Relaxed structures from a DFT study of the gas-phase ligand exchange PtF6 + AlH(CH3)2 → PtHF5 + Al(CH3)2F

They can include metastable forms and fragments. Learned potentials proposed many of the starting structures.

The products' complex (1 Al, 2 C, 6 F, 7 H and 1 Pt atoms, triplet), relaxed in ωB97X-D3(BJ):
17
pbc="F F F"
Pt 1.757 -1.57 -0.668
F 2.073 -0.487 -2.258
F -0.138 -1.421 -1.303
F 1.129 0.21 0.062
F 2.149 -3.263 -1.33
F -0.871 1.163 -1.848
F 3.44 -1.621 0.11
Al -0.619 0.214 -0.517
C -0.431 2.553 0.688
H -1.437 2.883 0.42
H -0.233 2.226 1.712
H 0.405 2.853 0.051
C -1.873 -0.311 0.862
H -2.421 -1.218 0.553
H -2.618 0.47 1.077
H -1.358 -0.543 1.81
H 1.046 -2.139 0.579

The reactants' complex (1 Al, 2 C, 6 F, 7 H and 1 Pt atoms, triplet), relaxed in ωB97X-D3(BJ):
17
pbc="F F F"
Pt -0.68 2.173 -0.653
F 0.783 0.689 -0.6
F 0.383 3.622 -0.125
F -0.832 1.227 1.192
F -2.19 3.27 -0.532
F -0.469 2.7 -2.438
F -1.633 0.356 -0.984
Al -0.485 -0.3 0.268
C 1.191 -0.883 1.88
H 1.322 -1.967 1.862
H 0.669 -0.454 2.741
H 1.937 -0.26 1.374
C 0.256 -2.086 -1.151
H 1.319 -1.828 -1.11
H -0.055 -3.051 -0.745
H -0.342 -1.66 -1.966
H -1.173 -1.548 0.989
